Relaxed crystal structures

SrV13O18 (P1), relaxed in r2SCAN+U:
{"group": "P1", "cell": {"a": 7.23, "b": 7.662, "c": 7.776, "alpha": 109.93, "beta": 108.02, "gamma": 108.09}, "sites": [["Sr", "1a", 0, 0, 0], ["V", "1a", 0.051, 0.1917, 0.5233], ["V", "1a", 0.0838, 0.6783, 0.2], ["V", "1a", 0.2137, 0.6465, 0.5999], ["V", "1a", 0.3119, 0.5746, 0.9532], ["V", "1a", 0.3617, 0.046, 0.6454], ["V", "1a", 0.4094, 0.5183, 0.3279], ["V", "1a", 0.479, 0.0087, 0.0151], ["V", "1a", 0.5403, 0.4941, 0.7062], ["V", "1a", 0.576, 0.9447, 0.3834], ["V", "1a", 0.6299, 0.4176, 0.0646], ["V", "1a", 0.7331, 0.3688, 0.4352], ["V", "1a", 0.8546, 0.3211, 0.8215], ["V", "1a", 0.8934, 0.8066, 0.4955], ["O", "1a", 0.0288, 0.46, 0.6851], ["O", "1a", 0.0776, 0.9417, 0.3763], ["O", "1a", 0.1359, 0.4239, 0.0664], ["O", "1a", 0.1824, 0.9025, 0.7547], ["O", "1a", 0.2503, 0.3851, 0.4606], ["O", "1a", 0.2988, 0.8403, 0.1146], ["O", "1a", 0.3536, 0.3206, 0.7905], ["O", "1a", 0.3675, 0.7829, 0.4659], ["O", "1a", 0.4564, 0.2638, 0.1817], ["O", "1a", 0.4904, 0.7401, 0.8601], ["O", "1a", 0.5715, 0.2155, 0.5606], ["O", "1a", 0.5865, 0.6815, 0.2194], ["O", "1a", 0.6528, 0.1549, 0.9075], ["O", "1a", 0.7067, 0.6244, 0.586], ["O", "1a", 0.7494, 0.1098, 0.291], ["O", "1a", 0.8076, 0.5782, 0.9502], ["O", "1a", 0.8693, 0.0647, 0.6454], ["O", "1a", 0.9152, 0.5438, 0.3414]]}

CaV13O18 (P1), relaxed in r2SCAN+U:
{"group": "P1", "cell": {"a": 7.227, "b": 7.715, "c": 7.834, "alpha": 110.9, "beta": 107.46, "gamma": 108.37}, "sites": [["Ca", "1a", 0.01, -0.0846, -0.0312], ["V", "1a", 0.0499, 0.1914, 0.5173], ["V", "1a", 0.0852, 0.6759, 0.2043], ["V", "1a", 0.2081, 0.6456, 0.5969], ["V", "1a", 0.3139, 0.5728, 0.9522], ["V", "1a", 0.3608, 0.0483, 0.6469], ["V", "1a", 0.4114, 0.5177, 0.3343], ["V", "1a", 0.4906, 0.0156, 0.0157], ["V", "1a", 0.5343, 0.4918, 0.6942], ["V", "1a", 0.5754, 0.9456, 0.3848], ["V", "1a", 0.629, 0.4205, 0.0632], ["V", "1a", 0.7394, 0.3705, 0.4435], ["V", "1a", 0.8607, 0.3184, 0.8253], ["V", "1a", 0.8978, 0.8115, 0.4955], ["O", "1a", 0.0264, 0.4597, 0.6836], ["O", "1a", 0.0796, 0.9411, 0.3743], ["O", "1a", 0.1498, 0.4339, 0.0689], ["O", "1a", 0.1824, 0.9028, 0.7597], ["O", "1a", 0.2415, 0.3847, 0.4532], ["O", "1a", 0.2974, 0.833, 0.1084], ["O", "1a", 0.352, 0.3277, 0.7915], ["O", "1a", 0.3676, 0.7829, 0.4683], ["O", "1a", 0.4685, 0.2686, 0.1894], ["O", "1a", 0.4848, 0.7388, 0.8547], ["O", "1a", 0.5728, 0.2155, 0.5631], ["O", "1a", 0.59, 0.6831, 0.2284], ["O", "1a", 0.6507, 0.159, 0.9047], ["O", "1a", 0.7171, 0.6333, 0.5887], ["O", "1a", 0.7455, 0.1061, 0.2902], ["O", "1a", 0.8105, 0.5758, 0.9448], ["O", "1a", 0.8689, 0.0664, 0.639], ["O", "1a", 0.9111, 0.5426, 0.3392]]}

MgV13O18 (P1), relaxed in r2SCAN+U:
{"group": "P1", "cell": {"a": 7.275, "b": 7.732, "c": 7.795, "alpha": 110.15, "beta": 107.38, "gamma": 109.08}, "sites": [["Mg", "1a", 0.1481, -0.0076, 0.0225], ["V", "1a", 0.0511, 0.1947, 0.5136], ["V", "1a", 0.0893, 0.6791, 0.2049], ["V", "1a", 0.2079, 0.6465, 0.5936], ["V", "1a", 0.3137, 0.5724, 0.9608], ["V", "1a", 0.3616, 0.0495, 0.6454], ["V", "1a", 0.3927, 0.5012, 0.3086], ["V", "1a", 0.51, 0.0029, 0.0064], ["V", "1a", 0.5524, 0.501, 0.7148], ["V", "1a", 0.5714, 0.9492, 0.3852], ["V", "1a", 0.6276, 0.4258, 0.0639], ["V", "1a", 0.741, 0.3684, 0.4368], ["V", "1a", 0.8616, 0.3214, 0.8242], ["V", "1a", 0.8919, 0.8099, 0.4986], ["O", "1a", 0.026, 0.4594, 0.6792], ["O", "1a", 0.0798, 0.94, 0.3818], ["O", "1a", 0.1275, 0.4135, 0.0701], ["O", "1a", 0.1828, 0.9025, 0.7642], ["O", "1a", 0.2596, 0.3974, 0.4626], ["O", "1a", 0.3057, 0.851, 0.12], ["O", "1a", 0.3523, 0.3223, 0.7858], ["O", "1a", 0.3739, 0.7822, 0.4664], ["O", "1a", 0.451, 0.2489, 0.1719], ["O", "1a", 0.4841, 0.7356, 0.8484], ["O", "1a", 0.5794, 0.2248, 0.5684], ["O", "1a", 0.5886, 0.6794, 0.2348], ["O", "1a", 0.6506, 0.1636, 0.9038], ["O", "1a", 0.6872, 0.607, 0.5592], ["O", "1a", 0.7494, 0.1064, 0.2858], ["O", "1a", 0.8194, 0.5794, 0.9501], ["O", "1a", 0.8558, 0.0633, 0.6257], ["O", "1a", 0.912, 0.5481, 0.3395]]}

BaV13O18 (P-1), relaxed in r2SCAN+U:
{"group": "P-1", "cell": {"a": 7.204, "b": 7.771, "c": 7.775, "alpha": 110, "beta": 108.32, "gamma": 108.14}, "sites": [["Ba", "1a", 0, 0, 0], ["V", "1d", 0.5, 0, 0], ["V", "2i", 0.0754, 0.5116, 0.1892], ["V", "2i", 0.117, 0.1882, 0.6813], ["V", "2i", 0.2365, 0.5822, 0.6362], ["V", "2i", 0.3467, 0.9386, 0.5794], ["V", "2i", 0.3937, 0.6318, 0.0481], ["V", "2i", 0.4365, 0.3239, 0.5175], ["O", "2i", 0.062, 0.6792, 0.4538], ["O", "2i", 0.1068, 0.3665, 0.9398], ["O", "2i", 0.1727, 0.0587, 0.4362], ["O", "2i", 0.2225, 0.7411, 0.9034], ["O", "2i", 0.2619, 0.4312, 0.3712], ["O", "2i", 0.3245, 0.0953, 0.8373], ["O", "2i", 0.3875, 0.7839, 0.318], ["O", "2i", 0.4, 0.4572, 0.7889], ["O", "2i", 0.4779, 0.1602, 0.2664]]}

RaV13O18 (P1), relaxed in r2SCAN+U:
{"group": "P1", "cell": {"a": 7.265, "b": 7.816, "c": 7.799, "alpha": 110.54, "beta": 108.14, "gamma": 108.05}, "sites": [["Ra", "1a", -0.0266, 0.0019, 0.0164], ["V", "1a", 0.0448, 0.1917, 0.527], ["V", "1a", 0.0847, 0.6783, 0.2053], ["V", "1a", 0.2137, 0.6411, 0.5983], ["V", "1a", 0.3153, 0.5783, 0.9493], ["V", "1a", 0.3666, 0.0479, 0.6441], ["V", "1a", 0.4083, 0.5161, 0.3351], ["V", "1a", 0.4725, -0.0013, 0.0223], ["V", "1a", 0.5329, 0.4844, 0.6893], ["V", "1a", 0.5688, 0.9457, 0.3701], ["V", "1a", 0.6314, 0.4229, 0.0694], ["V", "1a", 0.7475, 0.3725, 0.4463], ["V", "1a", 0.8537, 0.3148, 0.8213], ["V", "1a", 0.8945, 0.8098, 0.4999], ["O", "1a", 0.0293, 0.4592, 0.6921], ["O", "1a", 0.0747, 0.9387, 0.3828], ["O", "1a", 0.1445, 0.4375, 0.0696], ["O", "1a", 0.1963, 0.9081, 0.7526], ["O", "1a", 0.2375, 0.3741, 0.4507], ["O", "1a", 0.2839, 0.8304, 0.1067], ["O", "1a", 0.3552, 0.3181, 0.7905], ["O", "1a", 0.3705, 0.7864, 0.4685], ["O", "1a", 0.4803, 0.2803, 0.192], ["O", "1a", 0.4943, 0.7344, 0.8571], ["O", "1a", 0.5715, 0.2168, 0.5604], ["O", "1a", 0.5837, 0.6657, 0.2177], ["O", "1a", 0.644, 0.1692, 0.9181], ["O", "1a", 0.7122, 0.6233, 0.5807], ["O", "1a", 0.7557, 0.1124, 0.2815], ["O", "1a", 0.7959, 0.5578, 0.9508], ["O", "1a", 0.8549, 0.0548, 0.6382], ["O", "1a", 0.9147, 0.548, 0.3427]]}

ZnV13O18 (P1), relaxed in r2SCAN+U:
{"group": "P1", "cell": {"a": 7.265, "b": 7.811, "c": 7.808, "alpha": 110.61, "beta": 106.89, "gamma": 109.13}, "sites": [["Zn", "1a", 0.123, -0.0021, 0.0104], ["V", "1a", 0.0514, 0.1903, 0.5128], ["V", "1a", 0.0827, 0.6852, 0.2041], ["V", "1a", 0.2019, 0.6366, 0.5956], ["V", "1a", 0.3187, 0.5804, 0.9592], ["V", "1a", 0.3751, 0.0623, 0.6538], ["V", "1a", 0.3848, 0.4953, 0.3056], ["V", "1a", 0.5002, -0.0046, 0.0107], ["V", "1a", 0.5577, 0.509, 0.7176], ["V", "1a", 0.5741, 0.9511, 0.3914], ["V", "1a", 0.6172, 0.4213, 0.055], ["V", "1a", 0.7341, 0.3648, 0.4279], ["V", "1a", 0.8639, 0.3227, 0.8227], ["V", "1a", 0.8892, 0.8066, 0.5059], ["O", "1a", 0.0317, 0.458, 0.6792], ["O", "1a", 0.0905, 0.9441, 0.4009], ["O", "1a", 0.1333, 0.4334, 0.0732], ["O", "1a", 0.1929, 0.8931, 0.7545], ["O", "1a", 0.2586, 0.4, 0.4659], ["O", "1a", 0.3128, 0.8502, 0.125], ["O", "1a", 0.351, 0.3215, 0.7822], ["O", "1a", 0.3644, 0.7826, 0.4681], ["O", "1a", 0.4516, 0.2518, 0.1656], ["O", "1a", 0.4858, 0.7372, 0.8433], ["O", "1a", 0.5828, 0.2301, 0.5646], ["O", "1a", 0.587, 0.678, 0.238], ["O", "1a", 0.6444, 0.1638, 0.904], ["O", "1a", 0.6783, 0.6004, 0.5552], ["O", "1a", 0.7508, 0.1094, 0.2925], ["O", "1a", 0.8122, 0.5711, 0.9499], ["O", "1a", 0.8558, 0.0633, 0.6268], ["O", "1a", 0.901, 0.5379, 0.3336]]}
